Relaxed surfaces of ScTiCo2Si2 (P21/m)

Miller indices refer to the conventional cell with roughly a = 9.2 Å, b = 3.9 Å, c = 9.2 Å, beta = 94.4°. A slab's termination, or an adsorbate's site, needn't be the most stable one. Unless it was free, the lattice is the bulk crystal's, which may come from another functional.

A (001) slab (16 Co, 8 Sc, 16 Si and 8 Ti atoms, net moment 2 μB), relaxed in r2SCAN:
48
Lattice="3.8988 0 0 0 9.2084 0 0 0 31.5232" pbc="T T F"
Sc 0.975 4.15 7.502
Si 0.975 6.924 7.522
Sc 2.924 8.967 7.521
Co 2.924 2.474 8.264
Si 0.975 1.443 8.419
Co 2.924 6.49 8.54
Co 0.975 8.442 9.284
Si 2.924 4.356 9.455
Co 0.975 3.221 9.963
Ti 0.975 5.952 10.246
Ti 2.924 1.371 10.354
Si 2.924 7.854 10.365
Si 0.975 2.077 11.963
Ti 0.975 8.549 12
Ti 2.924 3.951 12.091
Co 2.924 6.692 12.375
Si 0.975 5.581 12.886
Co 2.924 1.457 12.995
Co 0.975 3.415 13.821
Si 2.924 8.461 13.834
Co 0.975 7.389 14.386
Sc 0.975 0.903 14.822
Si 2.924 2.809 14.897
Sc 2.924 5.596 14.854
Si 0.975 6.399 16.626
Sc 0.975 3.613 16.669
Sc 2.924 8.305 16.701
Co 2.924 1.82 17.137
Si 0.975 0.748 17.689
Co 2.924 5.793 17.702
Co 0.975 7.751 18.528
Si 2.924 3.627 18.637
Co 0.975 2.516 19.148
Ti 0.975 5.258 19.432
Ti 2.924 0.66 19.523
Si 2.924 7.132 19.56
Si 0.975 1.355 21.158
Ti 0.975 7.838 21.169
Ti 2.924 3.257 21.277
Co 2.924 5.987 21.56
Si 0.975 4.852 22.068
Co 2.924 0.766 22.239
Co 0.975 2.718 22.984
Si 2.924 7.765 23.104
Co 0.975 6.734 23.259
Sc 0.975 0.241 24.002
Si 2.924 2.284 24.001
Sc 2.924 5.058 24.021

A (100) slab (16 Co, 8 Sc, 16 Si and 8 Ti atoms, net moment 2 μB), relaxed in r2SCAN:
48
Lattice="3.8988 0 0 0 9.2181 0 0 0 31.5868" pbc="T T F"
Sc 0.975 0.466 7.448
Si 0.975 6.828 7.501
Ti 2.924 4.924 7.797
Co 2.924 2.253 8.174
Si 0.975 3.236 8.311
Co 2.924 7.321 8.503
Si 2.924 0.36 9.33
Co 0.975 5.369 9.327
Co 0.975 1.501 9.889
Ti 2.924 3.249 10.333
Sc 0.975 7.913 10.285
Si 2.924 5.942 10.432
Si 0.975 2.586 11.981
Sc 2.924 0.625 12.112
Ti 0.975 5.267 12.113
Co 2.924 7.003 12.515
Co 2.924 3.164 13.053
Si 0.975 8.133 13.054
Co 0.975 1.212 13.896
Si 2.924 5.261 14.021
Co 0.975 6.334 14.54
Ti 0.975 3.672 14.826
Si 2.924 1.85 14.92
Sc 2.924 8.214 14.95
Sc 0.975 1.004 16.637
Si 0.975 7.368 16.666
Ti 2.924 5.546 16.761
Co 2.924 2.884 17.046
Si 0.975 3.957 17.566
Co 2.924 8.007 17.69
Si 2.924 1.085 18.533
Co 0.975 6.055 18.533
Co 0.975 2.215 19.072
Ti 2.924 3.951 19.474
Sc 0.975 8.593 19.475
Si 2.924 6.632 19.605
Si 0.975 3.276 21.154
Sc 2.924 1.305 21.302
Ti 0.975 5.969 21.253
Co 2.924 7.717 21.698
Co 2.924 3.849 22.259
Si 0.975 8.858 22.257
Co 0.975 1.897 23.083
Si 2.924 5.982 23.276
Co 0.975 6.965 23.413
Ti 0.975 4.294 23.79
Si 2.924 2.39 24.086
Sc 2.924 8.752 24.139

A (001) slab (8 Co, 4 Sc, 8 Si and 4 Ti atoms), relaxed in RPBE:
24
Lattice="3.8804 0 0 0 9.3697 0 0 0 22.5186" pbc="T T F"
Sc 0.97 4.343 7.542
Si 0.97 7.166 7.515
Sc 2.91 9.268 7.553
Co 2.91 2.672 8.318
Si 0.97 1.586 8.522
Co 2.91 6.745 8.562
Co 0.97 8.684 9.284
Si 2.91 4.591 9.498
Co 0.97 3.415 10.068
Ti 0.97 6.184 10.407
Ti 2.91 1.384 10.461
Si 2.91 8.075 10.454
Si 0.97 2.177 12.065
Ti 2.91 4.068 12.111
Ti 0.97 8.867 12.058
Co 2.91 6.837 12.451
Si 0.97 5.66 13.02
Co 2.91 1.568 13.235
Co 0.97 3.507 13.957
Si 2.91 8.666 13.997
Co 0.97 7.58 14.2
Sc 0.97 0.984 14.965
Si 2.91 3.085 15.004
Sc 2.91 5.909 14.977

A (001) slab with N added as an adsorbate (16 Co, 1 N, 8 Sc, 16 Si and 8 Ti atoms), relaxed in RPBE with the first 24 atoms held:
49
Lattice="7.7609 0 0 0 9.3697 0 0 0 22.5186" pbc="T T F"
Sc 0.97 4.343 6.292
Sc 4.851 4.343 6.292
Si 0.97 7.166 6.265
Si 4.851 7.166 6.265
Sc 2.91 9.268 6.303
Sc 6.791 9.268 6.303
Co 2.91 2.672 7.068
Co 6.791 2.672 7.068
Si 0.97 1.586 7.272
Si 4.851 1.586 7.272
Co 2.91 6.745 7.312
Co 6.791 6.745 7.312
Co 0.97 8.684 8.034
Co 4.851 8.684 8.034
Si 2.91 4.591 8.248
Si 6.791 4.591 8.248
Co 0.97 3.415 8.818
Co 4.851 3.415 8.818
Ti 2.91 1.384 9.211
Ti 6.791 1.384 9.211
Ti 0.97 6.184 9.157
Ti 4.851 6.184 9.157
Si 2.91 8.075 9.204
Si 6.791 8.075 9.204
Si 0.97 2.178 10.794
Si 4.85 2.181 10.804
Ti 0.97 8.885 10.792
Ti 4.851 8.874 10.788
Ti 2.914 4.075 10.879
Ti 6.787 4.075 10.88
Co 2.911 6.818 11.209
Co 6.79 6.818 11.209
Si 0.97 5.683 11.715
Co 2.903 1.544 11.945
Co 6.798 1.545 11.944
Si 4.85 5.659 11.886
Co 0.971 3.506 12.678
Co 4.85 3.467 12.706
Si 2.909 8.663 12.674
Si 6.792 8.664 12.674
Co 4.851 7.631 12.943
Co 0.97 7.586 13.073
Sc 4.851 0.944 13.706
Sc 0.97 0.971 13.687
Si 2.906 3.023 13.731
Si 6.795 3.024 13.728
Sc 2.765 5.82 13.914
Sc 6.936 5.821 13.914
N 0.97 6.454 14.556
